Relaxed structures: BeCu2SnTe4

In BeCu2SnTe4, every Sn atom was replaced by Ti, Hf or Pb. Each began in the structure of BeCu2SnTe4, and the atoms and the lattice relaxed within its symmetry.

BeCu2SnTe4 (I-4), relaxed in PBEsol (VASP):
{"group": "I-4", "cell": {"a": 5.971, "c": 11.852}, "sites": [["Be", "2b", 0, 0, 0.5], ["Cu", "2a", 0, 0, 0], ["Cu", "2d", 0, 0.5, 0.75], ["Sn", "2c", 0, 0.5, 0.25], ["Te", "8g", 0.2237, 0.261, 0.6126]]}

BeCu2TiTe4 (I-4), relaxed in PBEsol (VASP):
{"group": "I-4", "cell": {"a": 5.849, "c": 11.806}, "sites": [["Be", "2b", 0, 0, 0.5], ["Cu", "2a", 0, 0, 0], ["Cu", "2d", 0, 0.5, 0.75], ["Te", "8g", 0.236, 0.246, 0.6182], ["Ti", "2c", 0, 0.5, 0.25]]}

BeCu2HfTe4 (I-4), relaxed in PBEsol (VASP):
{"group": "I-4", "cell": {"a": 5.911, "c": 12.022}, "sites": [["Be", "2b", 0, 0, 0.5], ["Cu", "2a", 0, 0, 0], ["Cu", "2d", 0, 0.5, 0.75], ["Hf", "2c", 0, 0.5, 0.25], ["Te", "8g", 0.2282, 0.2532, 0.6151]]}

BeCu2PbTe4 (I-4), relaxed in PBEsol (VASP):
{"group": "I-4", "cell": {"a": 5.993, "c": 12.079}, "sites": [["Be", "2b", 0, 0, 0.5], ["Cu", "2a", 0, 0, 0], ["Cu", "2d", 0, 0.5, 0.75], ["Pb", "2c", 0, 0.5, 0.25], ["Te", "8g", 0.2139, 0.2705, 0.6089]]}
